Relaxed structures from a DFT study of O at the coincidence interface of Ir(111) with Ti-terminated TiN(111)

They can include metastable forms and reference structures, such as a clean host or a free molecule. Learned potentials proposed many of the starting structures, and made any amorphous part.

A periodic cell (Ir96N39OTi52), relaxed in r2SCAN with the first 42 atoms held:
188
Lattice="10.8748 0 0 -5.4374 9.4178 0 5.4374 -3.1393 22.7769" pbc="T T T"
N 8.325 -2.415 18.509
N 11.258 -1.698 18.538
N 14.237 -1.001 18.509
N 6.295 -0.256 18.518
N 9.211 0.513 18.538
N 12.149 1.181 18.538
N 10.056 3.412 18.509
N 2.066 4.091 18.518
N 7.945 5.579 18.518
N -0.002 6.277 18.484
N 4.222 1.892 18.575
N 7.121 2.71 18.575
N 4.963 4.812 18.575
Ti 12.946 -2.128 19.702
Ti 5.066 -1.48 19.694
Ti 7.995 -0.733 19.702
Ti 10.873 -0.001 19.678
Ti 2.955 0.66 19.691
Ti 5.984 1.402 19.691
Ti 8.822 2.229 19.691
Ti 11.678 2.857 19.702
Ti 3.658 3.531 19.691
Ti 6.664 4.481 19.691
Ti 9.62 5.127 19.694
Ti 1.621 5.767 19.694
Ti 4.53 6.526 19.691
Ir 9.544 -0.803 21.832
Ir 12.232 -0.751 21.832
Ir 10.843 1.551 21.832
Ir -0.002 6.277 21.841
Ir 4.015 -0.765 21.875
Ir 6.721 -0.771 21.879
Ir 8.104 1.493 21.891
Ir 2.676 1.65 21.891
Ir 9.526 3.86 21.875
Ir 1.407 3.979 21.879
Ir 8.178 6.206 21.879
Ir 2.766 6.319 21.875
Ir 5.526 6.272 21.891
Ir 5.365 1.597 22.014
Ir 6.806 3.848 22.014
Ir 4.136 3.97 22.014
Ir -0.033 1.566 1.369
Ir 2.693 1.577 1.361
Ir 5.45 1.578 1.357
Ir 8.153 1.566 1.355
Ir -1.414 3.933 1.394
Ir 1.311 3.905 1.393
Ir 4.057 3.91 1.361
Ir 6.771 3.952 1.356
Ir 2.731 6.248 1.402
Ir -2.734 6.332 1.394
Ir -0.01 6.285 1.437
Ir 5.434 6.297 1.363
Ir 1.39 8.619 1.392
Ir 4.087 8.626 1.372
Ir -4.089 8.665 1.375
Ir -1.349 8.677 1.399
Ir 1.336 0.807 3.579
Ir 4.066 0.815 3.584
Ir 6.788 0.797 3.576
Ir 9.489 0.793 3.569
Ir -0.039 3.145 3.584
Ir 2.697 3.15 3.586
Ir 8.124 3.141 3.576
Ir 5.421 3.151 3.581
Ir -1.387 5.506 3.598
Ir 1.346 5.492 3.602
Ir 4.073 5.493 3.59
Ir 6.778 5.507 3.586
Ir 2.718 7.847 3.589
Ir -2.735 7.881 3.588
Ir -0.008 7.869 3.599
Ir 5.426 7.86 3.582
Ir 2.695 0.026 5.789
Ir 5.437 0.026 5.786
Ir 8.15 0.021 5.796
Ir 10.845 0.021 5.788
Ir 1.332 2.363 5.798
Ir 4.06 2.368 5.803
Ir 6.784 2.376 5.798
Ir 9.489 2.373 5.8
Ir -0.03 4.718 5.793
Ir 2.695 4.705 5.803
Ir 5.408 4.724 5.808
Ir 8.118 4.727 5.786
Ir -1.388 7.089 5.781
Ir 1.348 7.074 5.79
Ir 4.054 7.074 5.803
Ir 6.758 7.09 5.793
Ir 6.82 -0.762 7.983
Ir 9.502 -0.782 8.025
Ir 4.101 -0.719 7.958
Ir 12.197 -0.738 7.992
Ir 2.698 1.606 8.018
Ir 5.448 1.612 7.991
Ir 8.128 1.603 8.033
Ir 10.824 1.593 8.019
Ir 1.309 3.917 8.003
Ir 4.052 3.927 8.021
Ir 6.758 3.955 8.011
Ir 9.451 3.963 7.999
Ir -0.034 6.306 7.964
Ir 2.691 6.254 8
Ir 5.394 6.282 8.03
Ir 8.105 6.319 7.968
Ir -2.733 7.936 10.04
Ir 4.11 0.863 10.189
Ir 1.255 5.486 10.176
Ir -1.416 5.609 10.186
Ir 0.042 7.868 10.156
Ir 6.819 0.785 10.298
Ir 9.485 0.775 10.346
Ir 2.637 3.131 10.332
Ir -0.115 3.171 10.293
Ir 5.422 3.17 10.349
Ir 8.107 3.236 10.31
Ir 3.986 5.466 10.294
Ir 6.73 5.568 10.312
Ir 2.722 7.799 10.276
Ir 1.295 0.839 10.351
Ir 5.43 7.894 10.36
O 3.188 -1.052 11.907
Ti 4.967 -1.48 12.546
Ti 7.941 -0.675 12.5
Ti 10.916 -0.022 12.52
Ti 2.917 0.795 12.469
Ti 5.81 1.466 12.493
Ti 8.814 2.111 12.48
Ti 0.902 2.878 12.503
Ti 3.825 3.634 12.5
Ti 6.712 4.249 12.5
Ti 9.66 4.918 12.503
Ti 1.798 5.849 12.499
Ti 4.643 6.535 12.485
Ti 7.471 7.011 12.451
N 9.614 -1.2 13.65
N 10.496 1.683 13.65
N 0.487 4.587 13.628
N 1.271 7.492 13.638
N 12.511 -0.506 13.723
N 4.601 0.23 13.681
N 7.521 0.984 13.675
N 2.545 2.419 13.698
N 5.447 3.125 13.71
N 8.38 3.811 13.678
N 3.382 5.307 13.682
N 6.251 5.984 13.706
N -1.658 6.658 13.68
Ti 0.028 6.248 14.842
Ti 11.272 -1.706 14.893
Ti 3.32 -0.982 14.893
Ti 6.285 -0.246 14.856
Ti 9.213 0.491 14.869
Ti 12.138 1.209 14.895
Ti 4.199 1.924 14.877
Ti 7.121 2.647 14.866
Ti 10.057 3.362 14.862
Ti 2.116 4.093 14.856
Ti 5.022 4.812 14.87
Ti 7.949 5.511 14.861
Ti 2.931 7.011 14.857
N 12.958 -2.199 16.093
N 5.023 -1.463 16.081
N 7.95 -0.719 16.094
N 10.876 -0.007 16.098
N 2.938 0.705 16.105
N 5.864 1.442 16.114
N 8.795 2.176 16.104
N 11.727 2.895 16.098
N 3.77 3.607 16.122
N 6.69 4.332 16.122
N 9.629 5.058 16.084
N 1.681 5.793 16.089
N 4.594 6.508 16.109
Ti 6.686 -1.929 17.332
Ti 9.605 -1.202 17.323
Ti 12.547 -0.504 17.323
Ti 4.615 0.225 17.345
Ti 7.543 0.972 17.332
Ti 10.469 1.69 17.321
Ti 2.514 2.387 17.334
Ti 8.367 3.872 17.347
Ti 0.428 4.579 17.331
Ti 3.335 5.307 17.341
Ti 6.262 6.041 17.333
Ti 9.201 6.747 17.333
Ti 5.439 3.135 17.38

A periodic cell (Ir96N39OTi52), relaxed in r2SCAN with the first 42 atoms held:
188
Lattice="10.8748 0 0 -5.4374 9.4178 0 5.4374 -3.1393 22.7769" pbc="T T T"
N 8.325 -2.415 18.509
N 11.258 -1.698 18.538
N 14.237 -1.001 18.509
N 6.295 -0.256 18.518
N 9.211 0.513 18.538
N 12.149 1.181 18.538
N 10.056 3.412 18.509
N 2.066 4.091 18.518
N 7.945 5.579 18.518
N -0.002 6.277 18.484
N 4.222 1.892 18.575
N 7.121 2.71 18.575
N 4.963 4.812 18.575
Ti 12.946 -2.128 19.702
Ti 5.066 -1.48 19.694
Ti 7.995 -0.733 19.702
Ti 10.873 -0.001 19.678
Ti 2.955 0.66 19.691
Ti 5.984 1.402 19.691
Ti 8.822 2.229 19.691
Ti 11.678 2.857 19.702
Ti 3.658 3.531 19.691
Ti 6.664 4.481 19.691
Ti 9.62 5.127 19.694
Ti 1.621 5.767 19.694
Ti 4.53 6.526 19.691
Ir 9.544 -0.803 21.832
Ir 12.232 -0.751 21.832
Ir 10.843 1.551 21.832
Ir -0.002 6.277 21.841
Ir 4.015 -0.765 21.875
Ir 6.721 -0.771 21.879
Ir 8.104 1.493 21.891
Ir 2.676 1.65 21.891
Ir 9.526 3.86 21.875
Ir 1.407 3.979 21.879
Ir 8.178 6.206 21.879
Ir 2.766 6.319 21.875
Ir 5.526 6.272 21.891
Ir 5.365 1.597 22.014
Ir 6.806 3.848 22.014
Ir 4.136 3.97 22.014
Ir -0.03 1.56 1.372
Ir 2.696 1.57 1.356
Ir 5.455 1.57 1.356
Ir 8.156 1.559 1.361
Ir -1.411 3.926 1.399
Ir 1.312 3.899 1.388
Ir 4.059 3.902 1.353
Ir 6.776 3.947 1.357
Ir 2.733 6.243 1.396
Ir -2.731 6.327 1.394
Ir -0.008 6.279 1.436
Ir 5.439 6.293 1.359
Ir 1.392 8.614 1.394
Ir 4.091 8.621 1.373
Ir -4.085 8.659 1.373
Ir -1.347 8.671 1.398
Ir 1.345 0.797 3.578
Ir 4.069 0.805 3.584
Ir 6.787 0.787 3.583
Ir 9.499 0.781 3.576
Ir -0.03 3.137 3.586
Ir 2.709 3.143 3.57
Ir 5.42 3.145 3.567
Ir 8.127 3.139 3.588
Ir -1.383 5.5 3.601
Ir 1.351 5.483 3.597
Ir 4.079 5.477 3.574
Ir 6.784 5.499 3.584
Ir 2.724 7.836 3.588
Ir 5.435 7.848 3.58
Ir -2.728 7.872 3.59
Ir -0.004 7.86 3.598
Ir 2.708 0.007 5.801
Ir 5.438 0.011 5.795
Ir 8.154 0.007 5.784
Ir 10.865 0.004 5.789
Ir 1.35 2.35 5.779
Ir 4.068 2.354 5.8
Ir 6.78 2.372 5.789
Ir 9.497 2.365 5.79
Ir -0.024 4.707 5.79
Ir 2.705 4.692 5.793
Ir 5.416 4.712 5.801
Ir 8.125 4.728 5.801
Ir -1.38 7.08 5.792
Ir 1.353 7.063 5.786
Ir 4.066 7.056 5.785
Ir 6.773 7.078 5.8
Ir 4.095 -0.751 8.001
Ir 6.816 -0.789 7.982
Ir 9.522 -0.823 7.983
Ir 12.236 -0.759 8.031
Ir 2.715 1.583 8.019
Ir 5.434 1.593 7.997
Ir 8.116 1.599 7.986
Ir 10.854 1.587 7.989
Ir 1.327 3.896 7.984
Ir 4.06 3.907 8.021
Ir 6.759 3.942 8.015
Ir 9.458 3.958 8.004
Ir 2.706 6.233 7.983
Ir -0.023 6.284 7.959
Ir 5.41 6.265 8.018
Ir 8.116 6.321 7.999
Ir 9.477 0.764 10.016
Ir 6.8 0.769 10.247
Ir 1.273 5.455 10.164
Ir -1.394 5.574 10.172
Ir 0.04 7.835 10.166
Ir 4.114 0.79 10.297
Ir 2.641 3.111 10.307
Ir 5.418 3.147 10.34
Ir -0.106 3.154 10.299
Ir 8.103 3.221 10.338
Ir 4.007 5.456 10.299
Ir 6.755 5.563 10.307
Ir 2.708 7.766 10.268
Ir -2.687 7.931 10.293
Ir 5.452 7.856 10.342
Ir 1.307 0.809 10.372
O 9.268 0.518 11.934
Ti 4.893 -1.42 12.503
Ti 7.865 -0.696 12.494
Ti 10.977 -0.054 12.514
Ti 2.901 0.728 12.498
Ti 5.818 1.473 12.49
Ti 8.774 2.234 12.523
Ti 0.893 2.871 12.512
Ti 3.814 3.64 12.488
Ti 6.683 4.29 12.501
Ti 9.653 4.944 12.503
Ti 1.778 5.862 12.495
Ti 4.634 6.553 12.499
Ti 7.502 7.164 12.494
N 0.474 4.597 13.621
N -1.68 6.704 13.628
N 1.206 7.495 13.629
N 9.607 -1.22 13.707
N 12.568 -0.532 13.678
N 4.585 0.246 13.672
N 7.492 1.003 13.716
N 10.522 1.714 13.717
N 2.553 2.408 13.679
N 5.435 3.137 13.702
N 8.363 3.864 13.708
N 3.37 5.314 13.67
N 6.256 6 13.687
Ti 2.108 4.101 14.848
Ti 0.004 6.272 14.818
Ti 11.295 -1.718 14.899
Ti 3.337 -0.986 14.865
Ti 6.252 -0.244 14.862
Ti 9.213 0.489 14.903
Ti 12.164 1.2 14.897
Ti 4.196 1.922 14.862
Ti 7.1 2.673 14.881
Ti 10.065 3.388 14.889
Ti 5.007 4.821 14.866
Ti 7.947 5.536 14.853
Ti 2.925 6.996 14.874
N 12.964 -2.188 16.102
N 5.021 -1.46 16.087
N 7.939 -0.718 16.093
N 10.88 -0.006 16.102
N 2.944 0.706 16.109
N 5.859 1.45 16.116
N 8.792 2.186 16.107
N 11.732 2.895 16.096
N 3.768 3.612 16.116
N 6.683 4.348 16.123
N 9.623 5.069 16.089
N 1.669 5.791 16.084
N 4.585 6.514 16.105
Ti 6.689 -1.926 17.329
Ti 9.604 -1.201 17.323
Ti 12.544 -0.5 17.322
Ti 4.608 0.23 17.344
Ti 7.543 0.976 17.337
Ti 10.472 1.693 17.323
Ti 2.512 2.395 17.336
Ti 8.367 3.872 17.348
Ti 0.43 4.589 17.331
Ti 3.334 5.305 17.345
Ti 6.256 6.039 17.335
Ti 9.199 6.749 17.327
Ti 5.437 3.136 17.382

A periodic cell (Ir96N39OTi52), relaxed in r2SCAN with the first 42 atoms held:
188
Lattice="10.8748 0 0 -5.4374 9.4178 0 5.4374 -3.1393 22.7769" pbc="T T T"
N 8.325 -2.415 18.509
N 11.258 -1.698 18.538
N 14.237 -1.001 18.509
N 6.295 -0.256 18.518
N 9.211 0.513 18.538
N 12.149 1.181 18.538
N 10.056 3.412 18.509
N 2.066 4.091 18.518
N 7.945 5.579 18.518
N -0.002 6.277 18.484
N 4.222 1.892 18.575
N 7.121 2.71 18.575
N 4.963 4.812 18.575
Ti 12.946 -2.128 19.702
Ti 5.066 -1.48 19.694
Ti 7.995 -0.733 19.702
Ti 10.873 -0.001 19.678
Ti 2.955 0.66 19.691
Ti 5.984 1.402 19.691
Ti 8.822 2.229 19.691
Ti 11.678 2.857 19.702
Ti 3.658 3.531 19.691
Ti 6.664 4.481 19.691
Ti 9.62 5.127 19.694
Ti 1.621 5.767 19.694
Ti 4.53 6.526 19.691
Ir 9.544 -0.803 21.832
Ir 12.232 -0.751 21.832
Ir 10.843 1.551 21.832
Ir -0.002 6.277 21.841
Ir 4.015 -0.765 21.875
Ir 6.721 -0.771 21.879
Ir 8.104 1.493 21.891
Ir 2.676 1.65 21.891
Ir 9.526 3.86 21.875
Ir 1.407 3.979 21.879
Ir 8.178 6.206 21.879
Ir 2.766 6.319 21.875
Ir 5.526 6.272 21.891
Ir 5.365 1.597 22.014
Ir 6.806 3.848 22.014
Ir 4.136 3.97 22.014
Ir -0.023 1.578 1.374
Ir 2.706 1.587 1.36
Ir 5.465 1.588 1.361
Ir 8.163 1.575 1.363
Ir -1.403 3.941 1.402
Ir 1.322 3.916 1.395
Ir 4.069 3.92 1.363
Ir 6.783 3.96 1.361
Ir -2.723 6.345 1.39
Ir 0.001 6.296 1.436
Ir 2.743 6.261 1.401
Ir 5.447 6.31 1.361
Ir 1.402 8.631 1.394
Ir 4.099 8.641 1.374
Ir -4.077 8.679 1.365
Ir -1.335 8.689 1.393
Ir 1.358 0.823 3.578
Ir 4.085 0.831 3.586
Ir 6.804 0.815 3.589
Ir 9.515 0.809 3.584
Ir -0.018 3.163 3.591
Ir 2.72 3.166 3.584
Ir 5.442 3.17 3.587
Ir 8.143 3.165 3.593
Ir -1.371 5.532 3.598
Ir 1.366 5.514 3.598
Ir 4.096 5.513 3.585
Ir 6.803 5.531 3.58
Ir -2.715 7.898 3.576
Ir 0.008 7.891 3.596
Ir 2.74 7.868 3.589
Ir 5.454 7.88 3.575
Ir 2.726 0.042 5.79
Ir 8.18 0.049 5.8
Ir 10.881 0.044 5.804
Ir 5.46 0.051 5.801
Ir 1.36 2.377 5.794
Ir 4.089 2.384 5.807
Ir 6.808 2.402 5.813
Ir 9.517 2.398 5.808
Ir -0.009 4.747 5.782
Ir 2.726 4.73 5.786
Ir 5.441 4.749 5.802
Ir 8.143 4.765 5.799
Ir -1.364 7.123 5.788
Ir 1.376 7.109 5.78
Ir 4.091 7.107 5.791
Ir 6.795 7.12 5.798
Ir 1.316 3.957 7.949
Ir -0.015 6.361 7.933
Ir 4.111 -0.693 8.002
Ir 6.85 -0.721 7.991
Ir 9.542 -0.749 8.032
Ir 12.254 -0.711 8.026
Ir 2.731 1.632 8.033
Ir 5.473 1.63 8.027
Ir 8.161 1.635 8.034
Ir 10.855 1.621 8.037
Ir 4.098 3.955 7.994
Ir 6.793 3.988 8.02
Ir 9.478 4.008 8.001
Ir 2.744 6.301 7.96
Ir 5.451 6.324 8.006
Ir 8.143 6.367 8.004
Ir 1.306 5.583 10.047
Ir 2.699 3.212 10.119
Ir 4.071 5.538 10.227
Ir -1.346 5.644 10.2
Ir 0.068 7.912 10.165
Ir 6.87 0.835 10.305
Ir 9.533 0.807 10.343
Ir 4.139 0.857 10.325
Ir -0.104 3.206 10.266
Ir 8.144 3.284 10.31
Ir 6.788 5.616 10.317
Ir 2.759 7.827 10.28
Ir -2.663 7.996 10.306
Ir 1.35 0.887 10.394
Ir 5.469 3.2 10.362
Ir 5.486 7.934 10.355
O 2.162 3.984 11.898
Ti 1.791 5.851 12.443
Ti 4.898 -1.461 12.505
Ti 7.904 -0.685 12.497
Ti 10.861 -0.043 12.522
Ti 2.871 0.674 12.522
Ti 5.805 1.45 12.503
Ti 8.779 2.103 12.48
Ti 0.812 2.789 12.519
Ti 3.917 3.652 12.462
Ti 6.703 4.285 12.502
Ti 9.631 4.903 12.505
Ti 4.642 6.53 12.483
Ti 7.498 7.164 12.492
N 9.183 6.678 13.628
N 1.212 7.491 13.614
N 9.584 -1.212 13.652
N 12.524 -0.548 13.662
N 4.579 0.218 13.671
N 7.5 0.973 13.689
N 10.442 1.645 13.689
N 2.543 2.335 13.714
N 5.449 3.106 13.727
N 8.357 3.81 13.688
N 0.436 4.568 13.658
N 3.385 5.322 13.701
N 6.261 5.992 13.686
Ti 6.256 -0.262 14.847
Ti -0.008 6.257 14.826
Ti 11.275 -1.721 14.874
Ti 3.327 -1.005 14.862
Ti 9.189 0.48 14.874
Ti 12.12 1.155 14.898
Ti 4.187 1.891 14.886
Ti 7.108 2.644 14.872
Ti 10.024 3.34 14.883
Ti 2.097 4.073 14.872
Ti 5.024 4.811 14.875
Ti 7.941 5.525 14.854
Ti 2.915 7.012 14.857
N 12.952 -2.202 16.096
N 5.013 -1.47 16.08
N 7.929 -0.731 16.097
N 10.862 -0.025 16.106
N 2.93 0.692 16.104
N 5.855 1.438 16.119
N 8.782 2.165 16.114
N 11.719 2.878 16.095
N 3.765 3.6 16.112
N 6.686 4.333 16.122
N 9.621 5.056 16.081
N 1.668 5.783 16.075
N 4.58 6.505 16.101
Ti 6.685 -1.937 17.328
Ti 9.606 -1.208 17.32
Ti 12.545 -0.509 17.324
Ti 4.61 0.221 17.346
Ti 7.538 0.967 17.33
Ti 10.469 1.688 17.321
Ti 2.507 2.387 17.336
Ti 8.361 3.872 17.346
Ti 0.424 4.582 17.331
Ti 3.331 5.299 17.341
Ti 6.254 6.035 17.338
Ti 9.198 6.744 17.331
Ti 5.431 3.134 17.38

A periodic cell (Ir96N39OTi52), relaxed in r2SCAN with the first 42 atoms held:
188
Lattice="10.8748 0 0 -5.4374 9.4178 0 5.4374 -3.1393 22.7769" pbc="T T T"
N 8.325 -2.415 18.509
N 11.258 -1.698 18.538
N 14.237 -1.001 18.509
N 6.295 -0.256 18.518
N 9.211 0.513 18.538
N 12.149 1.181 18.538
N 10.056 3.412 18.509
N 2.066 4.091 18.518
N 7.945 5.579 18.518
N -0.002 6.277 18.484
N 4.222 1.892 18.575
N 7.121 2.71 18.575
N 4.963 4.812 18.575
Ti 12.946 -2.128 19.702
Ti 5.066 -1.48 19.694
Ti 7.995 -0.733 19.702
Ti 10.873 -0.001 19.678
Ti 2.955 0.66 19.691
Ti 5.984 1.402 19.691
Ti 8.822 2.229 19.691
Ti 11.678 2.857 19.702
Ti 3.658 3.531 19.691
Ti 6.664 4.481 19.691
Ti 9.62 5.127 19.694
Ti 1.621 5.767 19.694
Ti 4.53 6.526 19.691
Ir 9.544 -0.803 21.832
Ir 12.232 -0.751 21.832
Ir 10.843 1.551 21.832
Ir -0.002 6.277 21.841
Ir 4.015 -0.765 21.875
Ir 6.721 -0.771 21.879
Ir 8.104 1.493 21.891
Ir 2.676 1.65 21.891
Ir 9.526 3.86 21.875
Ir 1.407 3.979 21.879
Ir 8.178 6.206 21.879
Ir 2.766 6.319 21.875
Ir 5.526 6.272 21.891
Ir 5.365 1.597 22.014
Ir 6.806 3.848 22.014
Ir 4.136 3.97 22.014
Ir -0.05 1.572 1.365
Ir 2.679 1.581 1.359
Ir 5.436 1.581 1.362
Ir 8.137 1.569 1.357
Ir -1.43 3.935 1.396
Ir 1.298 3.908 1.395
Ir 4.044 3.912 1.364
Ir 6.757 3.955 1.362
Ir 2.719 6.25 1.402
Ir -2.748 6.335 1.395
Ir -0.024 6.288 1.437
Ir 5.42 6.3 1.363
Ir 1.375 8.622 1.394
Ir 4.072 8.629 1.368
Ir -4.105 8.67 1.369
Ir -1.365 8.681 1.397
Ir 1.31 0.813 3.568
Ir 4.039 0.824 3.585
Ir 6.762 0.802 3.583
Ir 9.474 0.793 3.57
Ir -0.059 3.147 3.588
Ir 8.101 3.15 3.588
Ir 2.675 3.156 3.591
Ir 5.398 3.157 3.586
Ir -1.413 5.513 3.597
Ir 1.324 5.497 3.602
Ir 4.051 5.5 3.595
Ir 6.754 5.514 3.587
Ir -2.763 7.892 3.586
Ir -0.033 7.877 3.595
Ir 2.698 7.854 3.587
Ir 5.405 7.87 3.574
Ir 2.66 0.039 5.793
Ir 5.4 0.04 5.786
Ir 8.121 0.031 5.789
Ir 10.821 0.029 5.801
Ir 1.304 2.37 5.806
Ir 4.031 2.377 5.816
Ir 6.751 2.385 5.81
Ir 9.46 2.375 5.8
Ir -0.061 4.718 5.782
Ir 2.666 4.713 5.807
Ir 5.377 4.731 5.815
Ir 8.083 4.74 5.793
Ir -1.429 7.106 5.769
Ir 1.317 7.084 5.778
Ir 4.025 7.084 5.802
Ir 6.724 7.104 5.791
Ir -0.11 6.321 7.909
Ir 9.466 -0.773 8.026
Ir 4.02 -0.701 7.952
Ir 6.783 -0.749 7.961
Ir 12.171 -0.73 8.03
Ir 2.662 1.616 8.037
Ir 5.4 1.62 8.021
Ir 8.091 1.605 8.034
Ir 10.792 1.6 8.029
Ir 1.273 3.939 8.014
Ir 4.017 3.939 8.036
Ir 6.709 3.964 8.025
Ir 9.409 3.954 7.979
Ir 2.648 6.272 7.994
Ir 5.357 6.302 8.028
Ir 8.037 6.346 7.961
Ir -0.079 7.93 10.017
Ir 1.195 5.535 10.093
Ir -1.531 5.553 10.055
Ir 4.06 0.823 10.289
Ir 6.773 0.776 10.304
Ir -0.155 3.191 10.331
Ir 2.585 3.156 10.331
Ir 5.372 3.177 10.346
Ir 8.061 3.232 10.328
Ir 3.929 5.48 10.325
Ir 6.682 5.586 10.326
Ir 2.639 7.819 10.281
Ir 5.379 7.905 10.336
Ir -2.735 7.955 10.292
Ir 1.262 0.843 10.358
Ir 9.441 0.788 10.354
O 0.194 6.157 11.835
Ti 4.991 -1.458 12.461
Ti 7.981 -0.67 12.52
Ti 10.904 -0.012 12.509
Ti 2.902 0.706 12.493
Ti 5.823 1.465 12.497
Ti 8.826 2.126 12.493
Ti 0.91 2.867 12.523
Ti 3.833 3.627 12.501
Ti 6.722 4.277 12.504
Ti 9.666 4.928 12.471
Ti 1.938 5.854 12.474
Ti 4.697 6.54 12.486
Ti 7.531 7.161 12.494
N 12.563 -0.534 13.649
N -1.653 6.706 13.636
N 9.642 -1.202 13.659
N 4.611 0.228 13.659
N 7.53 0.99 13.679
N 10.5 1.678 13.66
N 2.568 2.391 13.682
N 5.464 3.126 13.71
N 8.388 3.824 13.686
N 0.501 4.533 13.693
N 3.429 5.288 13.721
N 6.293 5.99 13.693
N 1.297 7.515 13.67
Ti 3.364 -0.983 14.847
Ti 11.307 -1.709 14.872
Ti 6.291 -0.231 14.864
Ti 9.226 0.485 14.875
Ti 12.16 1.18 14.876
Ti 4.208 1.904 14.864
Ti 7.136 2.654 14.869
Ti 10.054 3.348 14.878
Ti 2.135 4.069 14.885
Ti 5.048 4.811 14.878
Ti 7.967 5.527 14.858
Ti 0.042 6.25 14.85
Ti 2.976 7.004 14.87
N 12.977 -2.192 16.089
N 5.034 -1.462 16.076
N 7.957 -0.723 16.091
N 10.889 -0.012 16.099
N 2.949 0.7 16.103
N 5.869 1.441 16.117
N 8.8 2.171 16.111
N 11.738 2.882 16.095
N 3.785 3.604 16.122
N 6.71 4.337 16.122
N 9.64 5.06 16.083
N 1.694 5.786 16.086
N 4.612 6.51 16.113
Ti 6.693 -1.93 17.33
Ti 9.615 -1.203 17.322
Ti 12.555 -0.507 17.32
Ti 4.616 0.222 17.341
Ti 7.553 0.974 17.336
Ti 10.479 1.69 17.322
Ti 2.519 2.383 17.342
Ti 8.373 3.875 17.346
Ti 0.431 4.583 17.333
Ti 3.337 5.304 17.344
Ti 6.263 6.04 17.337
Ti 9.204 6.749 17.329
Ti 5.44 3.131 17.375
